Relaxed surfaces of NaIrO2 (R-3m)

Miller indices refer to the conventional cell with roughly a = 3.1 Å, c = 15.1 Å. A slab's termination, or an adsorbate's site, needn't be the most stable one. Unless it was free, the lattice is the bulk crystal's, which may come from another functional.

A (0001) slab (6 Ir, 6 Na and 12 O atoms), relaxed in r2SCAN:
24
Lattice="3.2152 0 0 0 5.5689 0 0 0 29.6717" pbc="T T F"
Na 0 0.018 7.666
O 1.608 4.647 8.93
O 0 1.851 8.964
Ir 1.608 0.937 9.901
Ir 0 3.702 9.873
O 1.608 2.793 10.833
O 0 5.56 10.842
Na 0 1.855 12.361
Na 1.608 4.642 12.354
O 1.608 0.928 13.886
O 0 3.713 13.886
Ir 0 0 14.836
Ir 1.608 2.784 14.836
O 0 1.856 15.786
O 1.608 4.641 15.785
Na 1.608 0.927 17.318
Na 0 3.714 17.311
O 0 0.009 18.829
O 1.608 2.776 18.839
Ir 0 1.867 19.798
Ir 1.608 4.632 19.771
O 1.608 0.922 20.742
O 0 3.718 20.707
Na 0 5.551 22.005

A (0001) slab (3 Ir, 3 Na and 6 O atoms), relaxed in r2SCAN with the first 4 atoms held:
12
Lattice="3.2152 0 0 -1.6076 2.7845 0 0 0 28.1474" pbc="T T F"
O 0 1.856 12.361
Ir 1.608 0.928 13.312
O 0 0 14.263
Na 0 1.856 15.787
O 0 0 7.513
Ir 0 1.856 8.339
O 1.608 0.928 9.31
Na 0 0 10.803
O 1.608 0.928 17.346
Ir 0 0 18.3
O 0 1.856 19.257
Na 1.608 0.928 20.752

A (10-14) slab (7 Ir, 7 Na and 14 O atoms), relaxed in r2SCAN:
28
Lattice="3.2152 0 0 0 6.188 0 0 0 28.5298" pbc="T T F"
Na 1.608 1.149 7.427
O 0 2.964 7.418
Ir 1.608 4.196 7.632
O 0 5.558 7.792
O 1.608 4.632 9.606
Na 0 2.786 9.779
Ir 0 5.917 9.813
O 1.608 1.028 9.987
O 0 0.105 11.889
Ir 1.608 1.42 12.039
Na 1.608 4.515 12.049
O 0 2.742 12.204
O 1.608 1.78 14.089
Na 0 0 14.265
Ir 0 3.094 14.265
O 1.608 4.409 14.44
O 0 3.446 16.326
Na 1.608 1.673 16.481
Ir 1.608 4.768 16.491
O 0 6.083 16.641
O 1.608 5.16 18.543
Ir 0 0.271 18.716
Na 0 3.402 18.751
O 1.608 1.556 18.924
O 0 0.63 20.738
Ir 1.608 1.992 20.898
O 0 3.224 21.112
Na 1.608 5.039 21.103

A (10-17) slab (14 Ir, 14 Na and 28 O atoms), relaxed in r2SCAN:
56
Lattice="6.4305 0 0 -1.6076 8.1683 0 0 0 26.6332" pbc="T T F"
Na 4.824 7.731 7.356
O -0.002 6.408 8.13
O 3.219 6.408 8.131
Ir 1.608 5.102 8.347
Ir 4.823 5.074 8.365
O 0.005 3.835 8.472
O 3.21 3.843 8.478
Na 1.636 2.243 9.104
Na 4.793 2.232 9.106
O 0 0.526 9.713
O 3.215 0.524 9.765
Ir 0.006 7.385 9.934
Ir 3.209 7.385 9.935
O 1.607 6.095 10.114
O 4.823 6.096 10.114
Na 0.004 4.391 10.796
Na 3.211 4.398 10.801
O 1.611 2.763 11.439
O 4.82 2.763 11.438
Ir 3.215 1.445 11.63
Ir 0 1.452 11.617
O 1.604 0.146 11.825
O 4.826 0.146 11.825
Na 1.608 6.655 12.488
Na 4.822 6.654 12.484
O 0 4.989 13.134
O 3.215 4.979 13.121
Ir 1.608 3.667 13.317
Ir 4.823 3.668 13.316
O 0 2.347 13.499
O 3.215 2.357 13.512
Na 1.608 0.681 14.15
Na 4.822 0.68 14.145
O 1.604 7.189 14.808
O 4.827 7.189 14.808
Ir 0 5.884 15.016
Ir 3.215 5.891 15.003
O 1.611 4.572 15.196
O 4.82 4.573 15.194
Na -0.004 2.944 15.837
Na 3.219 2.937 15.832
O 1.607 1.239 16.519
O 4.824 1.241 16.519
Ir 1.614 8.119 16.698
Ir 4.816 8.119 16.699
O 0 6.809 16.92
O 3.215 6.811 16.868
Na 1.637 5.103 17.527
Na 4.794 5.093 17.529
O -0.005 3.501 18.161
O 3.22 3.492 18.155
Ir 4.822 2.233 18.286
Ir 1.607 2.261 18.268
O 0.002 0.927 18.503
O 3.212 0.927 18.503
Na -0.001 7.773 19.277

A (01-12) slab (6 Ir, 6 Na and 12 O atoms), relaxed in r2SCAN:
24
Lattice="3.2152 0 0 0 5.2872 0 0 0 30.262" pbc="T T F"
O 0 1.823 7.525
Na 0 4.045 8.375
Ir 1.608 1.386 8.547
O 0 0.962 9.703
O 1.608 4.186 10.186
Ir 0 4.908 11.194
Na 1.608 2.253 11.28
O 1.608 0.271 12.411
O 0 3.443 12.642
Na 0 1.358 13.828
Ir 1.608 4.019 13.827
O 0 4.586 15.03
O 1.608 2.477 15.232
Na 1.608 0.418 16.434
Ir 0 3.043 16.435
O 1.608 3.62 17.619
O 0 1.505 17.851
Na 0 4.81 18.982
Ir 1.608 2.155 19.068
O 0 2.877 20.076
O 1.608 0.814 20.559
Ir 0 0.39 21.715
Na 1.608 3.017 21.887
O 1.608 5.24 22.737
